Relaxed point defects in Bi14WO24 (P1)

Each is one defect in a periodic cell, named by the atoms that it adds and removes. Nearby atoms may have rearranged, and its site needn't be the most stable one. Unless it was free, the lattice is the bulk crystal's, which may come from another functional.

Cr in place of one Bi atom (Bi27CrO48W2, atomic moments summing to 2.7 μB), loosely relaxed in r2SCAN:
78
Lattice="-4.4464 4.3533 -8.6187 4.3207 -4.4281 -8.6546 -8.7793 -8.8181 -0.0147" pbc="T T T"
O -1.314 -1.499 -15.909
O -8.484 -7.1 -15.202
O -4.205 -2.531 -15.096
Bi -6.616 -7.889 -14.322
Bi -5.066 -4.387 -14.265
Bi -3.15 -0.835 -14.338
O -8.715 -4.762 -13.129
O -1.866 -1.975 -13.114
O -7.675 -9.082 -12.941
O -6.18 -6.234 -12.947
O -4.765 -0.464 -12.893
O -3.387 -4.754 -12.818
O -1.765 1.284 -12.781
O -6.235 -3.494 -12.746
Cr -7.283 -5.167 -11.808
Bi -5.804 -10.358 -11.623
Bi -2.238 -3.475 -11.574
Bi -9.19 -8.443 -11.484
Bi -5.774 -1.639 -11.483
Bi -4.009 -6.77 -11.393
Bi -3.931 1.962 -11.244
O -8.184 -6.651 -10.9
O -3.921 -2.449 -10.687
O -8.071 -3.764 -10.562
O 0.472 -2.409 -10.589
O -5.738 -5.596 -10.227
O -5.13 -8.366 -10.029
O -2.468 -7.988 -9.99
O -2.958 -5.354 -9.971
O -11.722 -5.289 -9.908
O -5.075 0.246 -9.949
O -2.433 0.879 -9.868
O -9.216 -1.516 -9.079
W -8.207 -2.971 -8.963
Bi -6.559 -7.192 -8.888
W 0.435 -2.644 -8.815
Bi -3.593 -9.353 -8.707
Bi -6.476 1.358 -8.653
Bi -4.455 -4.324 -8.618
Bi -3.439 -0.603 -8.592
Bi -1.501 -6.449 -8.54
Bi 4.244 -4.368 -8.52
O -0.001 -4.344 -8.457
Bi -10.281 -6.387 -8.442
O -6.58 -2.548 -8.366
O 2.073 -2.323 -8.177
O -0.779 -1.534 -8.113
O -8.969 -4.116 -7.825
O -5.61 -5.796 -7.468
O -5.135 -8.429 -7.321
O -2.904 -5.3 -7.265
O -2.442 -8.058 -7.2
O -11.751 -5.351 -7.208
O -5.035 0.317 -7.244
O -2.402 0.807 -7.14
O -8.506 -6.878 -6.561
O -4.008 -2.619 -6.514
Bi -4.086 -7.06 -5.914
Bi -7.44 -5.191 -5.76
Bi -4.066 1.816 -5.822
Bi -5.615 -10.318 -5.677
Bi -2.211 -3.54 -5.665
Bi -5.729 -1.602 -5.721
Bi -0.564 0.11 -5.646
O -6.198 -6.424 -4.555
O -9.087 -4.734 -4.377
O -4.606 -0.316 -4.445
O -3.247 -4.689 -4.26
O -1.782 -1.797 -4.302
O -1.79 1.182 -4.286
O -6.169 -3.117 -4.193
O -7.745 -9.113 -4.099
Bi -6.61 -7.828 -2.886
Bi -4.949 -4.246 -2.875
Bi -3.012 -0.763 -2.942
O -8.274 -6.751 -2.084
O -3.924 -2.559 -2.057
O -1.151 -1.422 -1.317

Cr in place of one Bi atom (Bi27CrO48W2, charge +2, atomic moments summing to 0.9 μB), loosely relaxed in r2SCAN:
78
Lattice="-4.4464 4.3533 -8.6187 4.3207 -4.4281 -8.6546 -8.7793 -8.8181 -0.0147" pbc="T T T"
O -1.085 -1.539 -15.935
O -4.082 -2.439 -15.239
O -8.587 -7.048 -15.082
Cr -7.289 -8.02 -14.459
Bi -4.902 -4.251 -14.47
Bi 0.14 -2.699 -14.36
Bi -3.063 -0.734 -14.329
O -6.187 -6.918 -13.902
O -7.846 -8.938 -13.135
O -3.278 -4.759 -13.066
O -1.843 -1.957 -13.098
O -6.071 -3.307 -12.999
O -9.211 -4.813 -12.9
O -4.565 -0.36 -12.793
O -1.947 1.215 -12.808
Bi -7.342 -5.401 -11.801
Bi -2.27 -3.592 -11.624
Bi -5.703 -1.67 -11.574
Bi -5.724 -10.433 -11.46
Bi -0.679 0.195 -11.451
Bi -3.788 -7.221 -11.438
Bi -3.95 1.835 -11.254
O -8.471 -6.863 -10.656
O -7.981 -3.497 -10.685
O -3.996 -2.625 -10.696
O 0.278 -2.483 -10.68
O -2.361 -8.126 -10.055
O -5.857 -5.747 -9.954
O -3.006 -5.431 -10.01
O -2.311 0.825 -9.954
O -4.987 -8.438 -9.871
O -11.753 -5.407 -9.795
O -4.963 0.379 -9.844
W -8.293 -2.88 -8.996
O -9.755 -1.87 -8.998
W 0.396 -2.569 -8.9
Bi -4.537 -13.108 -8.724
Bi -4.52 -4.439 -8.747
Bi -3.452 -9.427 -8.565
Bi -6.476 -7.408 -8.616
Bi -1.48 -6.357 -8.625
Bi -6.444 1.421 -8.591
Bi -10.204 -6.315 -8.496
O 2.103 -2.235 -8.484
O -6.886 -1.934 -8.463
Bi -3.411 -0.559 -8.5
O -0.057 -4.215 -8.356
O -0.71 -1.348 -8.198
O -8.528 -4.289 -7.949
O -2.396 -7.963 -7.312
O -5.535 -5.89 -7.297
O -2.909 -5.275 -7.314
O -5.062 -8.536 -7.154
O -2.529 1.036 -7.228
O -11.407 -4.724 -7.126
O -5.11 0.241 -7.111
O -3.885 -2.414 -6.565
O -8.445 -6.877 -6.472
Bi -4.008 -6.853 -5.929
Bi -2.186 -3.44 -5.766
Bi -5.737 -1.592 -5.753
Bi -5.918 -10.253 -5.676
Bi -7.41 -5.18 -5.676
Bi -0.593 0.158 -5.618
O -6.069 -6.354 -4.469
O -3.296 -4.669 -4.478
O -4.645 -0.267 -4.46
O -7.648 -9.096 -4.279
O -1.759 -1.809 -4.281
O -1.754 1.222 -4.226
O -6.122 -3.134 -4.058
O -8.652 -4.84 -3.898
Bi -6.513 -7.873 -2.964
Bi -4.808 -4.315 -2.874
Bi -2.977 -0.775 -2.907
O -8.423 -7.125 -1.971
O -3.848 -2.587 -2.049
O -1.232 -1.288 -1.337
